Relaxed crystal structures

Zr3Pt3Sb4 (I-43d), relaxed in HSEsol:
{"group": "I-43d", "cell": {"a": 9.332}, "sites": [["Zr", "12a", 0.375, 0, 0.25], ["Pt", "12b", 0.875, 0, 0.25], ["Sb", "16c", 0.0906, 0.0906, 0.0906]]}
